Relaxed point defects in La2GaPd (Pmmn)

Each is one defect in a periodic cell, named by the atoms that it adds and removes. Nearby atoms may have rearranged, and its site needn't be the most stable one. Unless it was free, the lattice is the bulk crystal's, which may come from another functional.

One interstitial H atom (Ga8HLa16Pd8), relaxed in r2SCAN with the lattice free:
33
Lattice="4.62 4.1565 0 0 8.3131 0 0 -20.7826 22.3551" pbc="T T T"
H 3.464 5.188 0.088
La 1.054 1.031 1.221
La 1.254 5.188 1.221
Ga 3.464 3.027 2.141
Ga 3.464 7.349 2.141
Ga 3.464 1.031 3.746
Ga 3.464 5.188 3.681
La 1.154 -1.047 4.478
La 1.154 3.11 4.478
La 3.464 -3.125 6.995
La 3.464 1.031 7.003
Pd 1.154 -5.203 7.555
Pd 1.154 -1.047 7.555
Pd 3.464 -5.202 9.409
Pd 3.464 -1.049 9.409
La 1.151 -7.282 9.941
La 1.156 -3.125 9.941
La 3.464 -5.205 12.417
La 3.464 -1.045 12.417
Pd 1.156 -7.282 12.952
Pd 1.152 -3.125 12.952
Pd 3.464 -7.282 14.807
Pd 3.464 -3.125 14.798
La 1.154 -9.36 15.357
La 1.154 -5.203 15.357
La 3.464 -11.438 17.86
La 3.464 -7.282 17.86
Ga 1.154 -13.516 18.658
Ga 1.154 -9.36 18.658
Ga 1.103 -15.595 20.218
Ga 1.205 -11.438 20.218
La 3.464 -13.614 21.083
La 3.464 -9.262 21.083
